Relaxed structures from a DFT study of one Mo atom on free-standing pristine monolayer 1H-WS2

They can include metastable forms and reference structures, such as a clean host or a free molecule. Learned potentials proposed many of the starting structures, and made any amorphous part.

A slab (MoS54W27, net moment 2 μB), relaxed in r2SCAN+rVV10:
82
Lattice="14.2655 8.2362 0 -14.2655 8.2362 0 0 0 17" pbc="T T F"
S 12.69 8.719 5.84
Mo -1.577 1.663 7.61
S -3.11 3.607 7.909
S -0.042 3.607 7.908
S 6.348 3.669 7.943
S -7.921 6.41 7.942
S -4.748 6.389 7.932
S -1.576 6.398 7.929
S 1.597 6.389 7.932
S 4.769 6.41 7.942
S 11.124 6.496 7.94
S -6.332 9.163 7.929
S -3.162 9.161 7.914
S 0.011 9.161 7.914
S 3.18 9.163 7.929
S -4.741 11.93 7.924
S -1.576 11.933 7.912
S 1.589 11.93 7.924
S 4.766 11.905 7.943
S -0.01 14.732 7.94
S 1.593 0.924 8.005
S 3.187 3.646 7.958
S -11.089 6.424 7.953
S 7.938 6.424 7.953
S -9.509 9.159 7.959
S 6.357 9.159 7.959
S 9.522 9.161 8.005
S 7.927 11.883 7.958
W -7.916 4.583 9.511
W -4.746 4.558 9.509
W -1.576 4.574 9.516
W 1.594 4.558 9.508
W 4.764 4.583 9.511
W 7.937 4.587 9.5
W -12.67 7.33 9.531
W -9.495 7.326 9.517
W -6.327 7.328 9.492
W -3.16 7.325 9.48
W 0.009 7.325 9.479
W 3.175 7.328 9.492
W 6.344 7.326 9.516
W 9.519 7.33 9.531
W 12.69 7.468 9.481
W -11.074 10.071 9.548
W -7.908 10.073 9.505
W -4.739 10.086 9.481
W -1.576 10.086 9.471
W 1.587 10.086 9.481
W 4.757 10.073 9.505
W 7.922 10.071 9.549
W 3.177 12.823 9.5
W -3.148 12.852 9.482
W -0.003 12.852 9.482
W 0.068 1.842 9.636
W 11.046 10.079 9.637
S -4.744 6.41 11.05
S -1.576 6.428 11.05
S 1.592 6.409 11.049
S 11.148 6.448 11.048
S -3.154 9.166 11.036
S 0.003 9.166 11.036
S -4.725 11.918 11.047
S -1.576 11.919 11.036
S 1.574 11.918 11.047
S -0.034 14.684 11.048
S -1.576 0.955 11.147
S -6.332 3.683 11.087
S -3.165 3.713 11.115
S 0.013 3.713 11.114
S 3.18 3.683 11.087
S -11.079 6.399 11.079
S -7.903 6.416 11.07
S 4.751 6.416 11.07
S 7.928 6.399 11.078
S -9.472 9.153 11.087
S -6.31 9.163 11.054
S 3.158 9.162 11.054
S 6.32 9.153 11.086
S -7.908 11.904 11.068
S 4.756 11.904 11.069
S -12.611 9.109 11.16
S 9.459 9.109 11.16

A slab (MoS54W27, net moment 2 μB), relaxed in r2SCAN+rVV10:
82
Lattice="14.2655 8.2362 0 -14.2655 8.2362 0 0 0 17" pbc="T T F"
S 0.199 4.325 6.613
S 12.205 8.645 6.614
S -3.008 3.566 6.823
S -1.562 6.604 6.95
S 9.349 9.031 6.949
Mo -0.805 2.295 6.963
S -7.937 6.412 7.015
S -4.729 6.407 6.964
S -6.344 9.146 7.042
S 4.757 11.901 7.042
S 7.937 11.872 6.964
S 3.208 3.669 7.071
S 7.878 6.341 7.066
S -11.13 6.432 7.081
S 4.763 6.409 7.092
S 1.692 6.56 7.073
S 6.302 9.125 7.051
S -9.551 9.167 7.081
S -3.167 9.196 7.052
S 0.031 9.224 7.067
S 3.189 9.192 7.087
S -7.93 11.881 7.08
S -4.782 11.859 7.087
S -1.585 11.887 7.093
S 1.595 11.907 7.08
S -3.251 14.471 7.073
S 0.01 14.604 7.072
S 1.382 1.031 7.21
W -1.434 4.727 8.373
W 11.039 9.859 8.373
W -4.678 4.53 8.463
W -7.89 4.572 8.563
W 1.644 4.673 8.569
W -9.509 7.319 8.612
W -6.32 7.291 8.563
W -3.16 7.333 8.56
W 6.343 7.309 8.644
W 9.46 7.264 8.601
W 0.024 7.392 8.601
W -7.922 10.044 8.626
W -4.768 10.038 8.632
W -1.574 10.069 8.644
W 4.773 10.09 8.632
W 7.919 10.05 8.56
W 3.19 12.818 8.626
W -1.64 15.456 8.57
W 3.153 1.859 8.675
W 4.769 4.575 8.652
W 3.219 7.383 8.669
W 1.607 10.097 8.657
W -3.2 12.738 8.669
W -6.357 12.776 8.656
W 0.007 12.799 8.653
W 1.551 15.556 8.675
W 0.066 1.792 9.053
S -3.026 3.576 9.882
S -6.238 3.671 10.078
S -4.714 6.311 10.078
S -7.89 6.385 10.138
S -1.578 6.406 10.105
S 9.513 9.144 10.106
S 3.164 3.699 10.202
S 0.015 3.847 10.155
S -11.074 6.393 10.19
S 4.779 6.409 10.227
S 7.917 6.383 10.21
S 1.607 6.462 10.182
S 12.525 9.044 10.154
S -9.49 9.138 10.19
S -6.338 9.083 10.172
S -3.173 9.112 10.177
S 0.015 9.168 10.21
S 3.205 9.204 10.228
S 6.372 9.172 10.177
S -4.785 11.839 10.229
S -7.932 11.857 10.214
S -1.577 11.873 10.227
S 1.616 11.921 10.214
S 4.815 11.928 10.172
S -3.208 14.594 10.182
S -0.038 14.627 10.202
S -12.497 9.044 10.387

A slab (MoS54W27, net moment 6 μB), relaxed in r2SCAN+rVV10:
82
Lattice="14.2655 8.2362 0 -14.2655 8.2362 0 0 0 17" pbc="T T F"
S -0.002 3.989 6.729
S -12.384 8.963 6.729
S 12.381 8.963 6.729
S -7.904 6.377 6.93
S -4.751 6.389 6.933
S -1.607 6.449 6.942
S 1.603 6.449 6.942
S 4.748 6.389 6.933
S 7.901 6.377 6.93
S -9.451 9.123 6.942
S -6.324 9.125 6.931
S 6.322 9.125 6.931
S 9.448 9.123 6.942
S -3.171 9.156 6.931
S -0.001 9.161 6.93
S 3.168 9.156 6.931
S -7.93 11.877 6.933
S -4.774 11.871 6.931
S -1.588 11.886 6.933
S 1.585 11.886 6.933
S 4.771 11.871 6.931
S 7.928 11.877 6.933
S -3.213 14.579 6.942
S 3.21 14.579 6.942
S -3.171 3.645 6.963
S 3.169 3.645 6.962
S -0.001 14.626 6.962
W -0.002 1.814 7.412
W -4.758 4.56 8.501
W -1.585 4.622 8.506
W 1.582 4.621 8.505
W 4.755 4.56 8.501
W -9.474 7.283 8.5
W -6.329 7.297 8.499
W -3.183 7.337 8.499
W -0.002 7.349 8.5
W 3.18 7.337 8.499
W 6.326 7.298 8.499
W 9.471 7.283 8.5
W -11.044 10.019 8.505
W -7.894 10.045 8.499
W 7.891 10.045 8.499
W 11.041 10.018 8.506
W -4.757 10.051 8.498
W -1.586 10.065 8.499
W 1.583 10.065 8.499
W 4.754 10.051 8.498
W -6.354 12.789 8.499
W -3.193 12.771 8.499
W -0.002 12.795 8.5
W 3.19 12.771 8.499
W 6.352 12.789 8.499
W -1.641 15.512 8.505
W 1.638 15.512 8.505
Mo -0.002 1.814 9.626
S -3.172 3.645 10.043
S 3.169 3.645 10.043
S -0.001 14.626 10.043
S -7.903 6.376 10.069
S -4.752 6.39 10.066
S 4.748 6.39 10.066
S 7.9 6.376 10.069
S -1.609 6.454 10.06
S 1.606 6.454 10.06
S -9.446 9.123 10.06
S -6.324 9.126 10.066
S 6.321 9.126 10.066
S 9.442 9.123 10.06
S -3.172 9.156 10.066
S -0.002 9.163 10.069
S 3.169 9.156 10.066
S -7.929 11.876 10.066
S -4.774 11.87 10.066
S -1.589 11.885 10.066
S 1.586 11.885 10.066
S 4.771 11.87 10.066
S 7.926 11.876 10.066
S -3.216 14.575 10.06
S 3.212 14.575 10.06
S -0.001 4.006 10.271
S -12.369 8.955 10.271
S 12.365 8.954 10.271
